Relaxed surfaces of CsCdBr2I (P4/mmm)

Miller indices refer to the conventional cell with roughly a = 5.5 Å, c = 5.9 Å. A slab's termination, or an adsorbate's site, needn't be the most stable one. Unless it was free, the lattice is the bulk crystal's, which may come from another functional.

A (201) slab (24 Br, 12 Cd, 12 Cs and 12 I atoms), relaxed in r2SCAN with the first 26 atoms held:
60
Lattice="11.1657 0 0 0 13.092 0 0 0 31.5293" pbc="T T F"
Br 0 4.165 13.24
Br 5.583 4.165 13.24
Cd 0 10.711 13.24
Br 2.791 10.711 13.24
Cd 5.583 10.711 13.24
Br 8.374 10.711 13.24
I 0 0.297 14.502
I 5.583 0.297 14.502
Cs 2.791 6.843 14.502
Cs 8.374 6.843 14.502
Cd 0 2.975 15.765
Br 2.791 2.975 15.765
Cd 5.583 2.975 15.765
Br 8.374 2.975 15.765
Br 0 9.521 15.765
Br 5.583 9.521 15.765
I 0 5.653 17.027
I 5.583 5.653 17.027
Cs 2.791 12.199 17.027
Cs 8.374 12.199 17.027
Br 0 1.785 18.29
Br 5.583 1.785 18.29
Cd 0 8.331 18.29
Br 2.791 8.331 18.29
Cd 5.583 8.331 18.29
Br 8.374 8.331 18.29
Br 1.324 12.592 6.957
Br 9.444 6.657 7.282
I 8.434 1.921 7.921
Cd 11.036 0.932 8.434
Cd 9.551 4.474 8.535
I 4.674 3.705 9.015
Br 0.71 3.34 9.242
Cs 2.596 10.326 9.511
Cs 8.388 9.497 9.629
Br 10.912 12.425 10.64
Cd 5.879 5.306 10.774
Br 5.656 11.813 10.787
Br 8.516 5.3 10.908
I 5.227 7.944 11.476
I 0.1 8.294 11.768
Cs 8.375 1.694 12.134
Cs 2.732 1.86 12.113
Cs 8.315 4.089 19.416
Cs 2.792 4.255 19.395
I 5.683 10.748 19.762
I 10.81 11.098 20.053
Br 2.933 0.649 20.621
Br 0.074 7.228 20.742
Cd 0.296 0.643 20.755
Br 5.33 6.617 20.889
Cs 2.805 9.545 21.9
Cs 8.178 8.716 22.019
Br 6.293 2.61 22.288
I 10.256 2.245 22.515
Cd 3.969 1.476 22.994
Cd 5.454 5.018 23.095
I 2.851 4.028 23.608
Br 3.861 12.385 24.247
Br 6.907 6.45 24.573

A (201) slab (12 Br, 6 Cd, 6 Cs and 6 I atoms), relaxed in r2SCAN with the first 10 atoms held:
30
Lattice="5.5828 0 0 0 13.092 0 0 0 30.2669" pbc="T T F"
Br 0 4.165 13.24
Cd 0 10.711 13.24
Br 2.791 10.711 13.24
I 0 0.297 14.502
Cs 2.791 6.843 14.502
Cd 0 2.975 15.765
Br 2.791 2.975 15.765
Br 0 9.521 15.765
I 0 5.653 17.027
Cs 2.791 12.199 17.027
Br 2.791 12.872 8.245
Br 0 6.865 8.362
Cd 0 0.287 8.831
I 0 2.986 8.812
Cs 2.791 8.959 9.509
Br 0 11.414 10.491
Cd 0 5.485 10.576
Br 2.791 5.357 10.935
Cs 2.791 1.891 12.045
I 0 8.017 12.188
Br 0 1.766 18.223
Br 2.791 8.464 18.159
Cd 0 8.333 18.3
Cs 2.791 4.241 19.622
I 0 11.132 19.675
Cd 0 0.781 20.78
Br 0 7.256 20.755
Br 2.791 0.266 21.059
Cs 2.791 9.468 21.609
I 0 3.08 22.269

A (112) slab (12 Br, 6 Cd, 6 Cs and 6 I atoms), relaxed in r2SCAN with the first 12 atoms held:
30
Lattice="7.8953 0 0 0 9.8688 0 0 0 30.5908" pbc="T T F"
Br 1.974 1.973 12.927
Br 5.921 1.973 12.927
Cd 3.948 0.394 14.111
I 0 5.329 14.111
Cs 3.948 5.329 14.111
Br 1.974 8.684 15.295
Br 5.921 8.684 15.295
Cs 0 2.17 16.48
I 3.948 2.17 16.48
Cd 0 7.105 16.48
Br 1.974 5.526 17.664
Br 5.921 5.526 17.664
Br 4.293 8.01 7.648
Cs 3.987 1.53 9.281
I 0.012 1.658 9.293
Cd 4.314 6.49 9.639
Br 6.72 5.544 10.307
Br 2.647 4.711 10.49
Cd 0.023 3.378 11.516
I 3.867 8.48 11.761
Cs 7.859 8.722 12.083
Cs 3.912 8.646 18.508
I 7.815 8.888 18.83
Cd 3.971 4.121 19.075
Br 6.594 2.788 20.101
Br 2.773 1.955 20.283
Cd 0.366 1.009 20.952
I 3.959 5.841 21.298
Cs 0.04 5.969 21.31
Br 0.345 9.358 22.943

A (102) slab (24 Br, 12 Cd, 12 Cs and 12 I atoms), relaxed in r2SCAN with the first 24 atoms held:
60
Lattice="11.1657 0 0 0 12.6384 0 0 0 32.073" pbc="T T F"
Cs 2.791 1.695 13.421
Cs 8.374 1.695 13.421
Br 0 8.014 13.421
Br 5.583 8.014 13.421
Cd 0 5.548 14.729
Br 2.791 5.548 14.729
Cd 5.583 5.548 14.729
Br 8.374 5.548 14.729
I 0 11.867 14.729
I 5.583 11.867 14.729
Br 0 3.082 16.036
Br 5.583 3.082 16.036
Cs 2.791 9.401 16.036
Cs 8.374 9.401 16.036
Cd 0 0.616 17.344
Br 2.791 0.616 17.344
Cd 5.583 0.616 17.344
Br 8.374 0.616 17.344
I 0 6.935 17.344
I 5.583 6.935 17.344
Cs 2.791 4.469 18.652
Cs 8.374 4.469 18.652
Br 0 10.788 18.652
Br 5.583 10.788 18.652
Br 3.787 2.766 8.187
Br 0.524 5.179 8.215
Cs 2.973 11.892 8.621
Br 8.171 3.556 8.801
Cd 10.831 3.159 9.411
I 5.552 9.102 9.444
I 0.024 9.4 9.415
Cd 5.862 2.684 9.619
Br 0.021 0.742 10.131
Br 5.704 0.401 10.957
Cs 2.642 6.908 10.963
Cs 8.478 6.949 10.988
Cd 5.661 10.381 11.947
I 5.498 4.356 11.953
Cd 0 10.392 12.016
I 0 4.156 12.176
Br 2.773 10.723 12.156
Br 8.421 10.603 12.303
Br 2.838 8.199 19.77
I 5.583 2.007 19.897
Br 8.356 8.079 19.917
I 11.081 1.807 20.12
Cd 0.078 8.421 20.126
Cd 5.582 8.409 20.057
Br 0.121 5.762 21.116
Cs 2.895 11.853 21.085
Cs 8.225 11.894 21.11
Br 5.604 5.422 21.942
Cd 0.279 3.479 22.454
I 11.135 9.7 22.629
Cd 5.248 3.005 22.662
I 5.607 9.402 22.658
Br 2.588 2.608 23.272
Cs 8.555 6.91 23.452
Br 6.106 0.985 23.858
Br 9.37 3.397 23.886

A (211) slab (24 Br, 12 Cd, 12 Cs and 12 I atoms), relaxed in r2SCAN with the first 24 atoms held:
60
Lattice="8.1379 0 0 -0.956 19.7145 0 0 0 30.1833" pbc="T T F"
I 2.154 1.488 12.791
Br 6.223 1.488 12.791
I 1.676 11.345 12.791
Br 5.745 11.345 12.791
Br 0 4.743 13.941
Cs 4.069 4.743 13.941
Cd 3.83 9.672 13.941
Br -0.478 14.6 13.941
Cs 3.591 14.6 13.941
Cd 3.352 19.529 13.941
Br 1.915 7.998 15.092
I 5.984 7.998 15.092
Br 1.437 17.855 15.092
I 5.506 17.855 15.092
Cs 0.239 1.395 16.242
Br 4.308 1.395 16.242
Cd 0 6.324 16.242
Cs -0.239 11.252 16.242
Br 3.83 11.252 16.242
Cd -0.478 16.181 16.242
I 2.154 4.65 17.392
Br 6.223 4.65 17.392
I 1.676 14.507 17.392
Br 5.745 14.507 17.392
I 2.597 17.773 7.474
Br 3.125 7.968 7.74
Cs 3.781 11.202 9.445
Cs 4.252 1.425 9.472
Br -0.011 1.461 9.469
Br -0.479 11.281 9.463
Cd 3.84 6.407 9.565
Cd 3.341 16.249 9.552
I 6.211 4.971 9.816
I 5.706 14.797 9.863
Br 2.021 4.782 10.605
Br 1.521 14.663 10.656
Cd -0.053 3.097 11.527
Cd -0.535 12.936 11.508
Br 3.501 18.018 11.626
Cs -0.075 8.06 11.653
Br 3.988 8.129 11.667
Cs -0.563 17.901 11.653
Cs 3.915 7.951 18.53
Br -0.636 17.724 18.517
Cs 3.427 17.792 18.531
Br -0.149 7.834 18.557
Cd 4.36 3.041 18.657
Cd 3.887 12.917 18.676
Br 1.831 11.19 19.528
Br 2.287 1.356 19.578
I 5.784 11.056 20.321
I 6.235 1.167 20.367
Cd 0.011 9.604 20.631
Cd -0.488 19.446 20.619
Cs 0.056 4.713 20.711
Br 4.319 4.677 20.714
Br 3.831 14.572 20.72
Cs -0.429 14.651 20.738
Br 0.227 17.885 22.444
I 0.755 8.08 22.709
